Relaxed structures from a DFT study of Al on Ga's site next to a vacancy of Ga in GaN (P63mc)

They can include metastable forms, forms that only their symmetry keeps from distorting, and reference structures, such as a clean host or a free molecule. Many lattices were held, and may come from another functional. Learned potentials proposed many of the starting structures, and made any amorphous part.

A supercell with the defect (1 Al, 76 Ga and 78 N atoms, charge -2, net moment 1 μB), relaxed in HSE06:
155
Lattice="11.1438 -2.7574 5.1846 -1.592 -8.2721 10.3692 6.3679 -5.5148 -10.3692" pbc="T T T"
N 7.964 -6.436 -8.416
Ga 6.366 -7.351 -7.783
N 12.515 -7.478 -5.914
N 6.371 -7.358 -5.822
N 9.553 -7.34 -5.82
N 4.797 -4.61 -5.807
Ga 6.37 -9.192 -5.183
Ga 9.56 -9.182 -5.184
Ga 4.776 -6.431 -5.182
Ga 7.955 -6.43 -5.186
Ga 11.136 -6.378 -5.156
N 3.18 -3.679 -3.251
N 6.371 -9.192 -3.229
N 9.552 -9.19 -3.229
N 12.733 -9.203 -3.221
N 15.925 -9.206 -3.226
N 4.774 -6.441 -3.225
N 7.957 -6.435 -3.23
N 11.133 -6.43 -3.22
N 6.37 -3.674 -3.228
N 14.309 -6.446 -3.057
Ga 4.767 -10.118 -2.587
Ga 7.958 -10.112 -2.589
Ga 11.145 -10.11 -2.588
Ga 14.336 -10.102 -2.587
Ga 6.363 -7.355 -2.588
Ga 9.553 -7.35 -2.587
Ga 12.763 -7.339 -2.597
Ga 15.879 -7.336 -2.633
Ga 4.767 -4.596 -2.608
Ga 7.961 -4.595 -2.597
N 6.4 -12.861 -0.629
N 4.775 -10.111 -0.639
N 7.963 -10.107 -0.634
N 11.14 -10.115 -0.638
N 14.326 -10.111 -0.633
N 6.373 -7.353 -0.634
N 9.548 -7.353 -0.633
N 12.706 -7.374 -0.608
N 3.209 -7.339 -0.628
N 4.782 -4.589 -0.646
N 7.962 -4.598 -0.646
N 11.146 -4.593 -0.644
N 3.185 -1.844 -0.644
Ga 14.326 -6.433 -0.065
Ga 4.722 -11.969 -0.011
Ga 11.147 -11.953 0.001
Ga 7.966 -11.95 0.005
Ga 14.33 -11.948 0.007
Ga 6.351 -9.201 -0.001
Ga 9.554 -9.193 0.007
Ga 12.731 -9.196 0.016
Ga 4.777 -6.431 -0.001
Ga 7.959 -6.435 0.003
Ga 11.144 -6.433 0.008
Ga 3.183 -3.682 -0.007
Ga 6.372 -3.676 -0.013
Ga 1.582 -0.913 -0.011
N 9.552 -14.699 1.942
N 11.135 -11.951 1.932
N 14.335 -11.954 1.941
N 6.373 -3.678 1.938
N 9.547 -3.687 1.933
N 4.781 -11.952 1.957
N 7.965 -11.949 1.963
N 3.185 -9.19 1.955
N 6.366 -9.192 1.957
N 9.554 -9.194 1.961
N 12.732 -9.207 1.971
N 1.594 -6.434 1.952
N 4.78 -6.428 1.958
N 7.959 -6.437 1.957
N 11.14 -6.433 1.962
N 3.189 -3.674 1.955
Ga 6.395 -1.822 2.547
Ga 6.359 -12.864 2.585
Ga 9.565 -12.861 2.6
Ga 4.759 -10.12 2.581
Ga 7.957 -10.11 2.592
Ga 11.144 -10.134 2.618
Ga 14.327 -10.131 2.612
Ga 3.183 -7.366 2.58
Ga 6.366 -7.355 2.591
Ga 9.554 -7.355 2.597
Ga 12.739 -7.359 2.584
Ga 1.597 -4.601 2.589
Ga 4.785 -4.59 2.592
Ga 7.967 -4.59 2.59
Ga 11.132 -4.588 2.609
Ga 3.19 -1.831 2.59
Ga 12.734 -12.866 2.665
N 14.457 -15.717 4.49
N 6.378 -12.865 4.548
N 12.677 -12.665 4.505
N 4.772 -10.111 4.547
N 7.95 -10.104 4.547
N 6.367 -7.353 4.548
N 12.743 -7.373 4.545
N 3.184 -7.35 4.543
N 1.6 -4.592 4.547
N 4.778 -4.6 4.549
N 7.966 -4.607 4.544
N 9.584 -12.829 4.561
N 1.583 -10.084 4.551
N 11.11 -10.122 4.573
N 9.548 -7.355 4.55
N 11.159 -4.636 4.555
Ga 4.773 -11.953 5.179
Ga 14.272 -11.995 5.17
Ga 7.97 -11.942 5.181
Al 11.171 -11.947 5.171
Ga 3.171 -9.195 5.174
Ga 6.358 -9.193 5.18
Ga 9.546 -9.19 5.188
Ga 12.735 -9.223 5.172
Ga 1.59 -6.435 5.18
Ga 4.772 -6.439 5.182
Ga 7.965 -6.433 5.185
Ga 11.155 -6.449 5.183
Ga 6.397 -3.709 5.214
Ga 9.56 -3.639 5.178
N 7.958 -11.947 7.138
N 11.132 -11.936 7.087
N 3.182 -9.192 7.138
N 6.364 -9.19 7.135
N 9.545 -9.186 7.143
N 1.59 -6.434 7.135
N 4.773 -6.435 7.136
N 7.96 -6.434 7.139
N 11.15 -6.442 7.142
Ga 12.722 -12.91 7.718
Ga 9.57 -12.858 7.769
Ga 1.583 -10.117 7.764
Ga 4.773 -10.109 7.774
Ga 7.958 -10.109 7.775
Ga 11.144 -10.123 7.76
Ga 3.178 -7.355 7.773
Ga 6.369 -7.351 7.774
Ga 9.554 -7.351 7.776
Ga -0.015 -7.347 7.793
N 4.781 -10.105 9.729
N 7.96 -10.109 9.723
N 11.143 -10.106 9.719
N 3.191 -7.353 9.722
N 6.373 -7.351 9.721
N 9.555 -7.349 9.725
Ga 7.964 -11.948 10.367
Ga 11.147 -11.945 10.372
Ga 3.179 -9.188 10.358
Ga 6.377 -9.183 10.377
Ga 9.554 -9.189 10.367
N 11.135 -11.944 12.329
N 6.378 -9.183 12.316
N 9.558 -9.184 12.302
Ga 7.963 -10.11 13.015
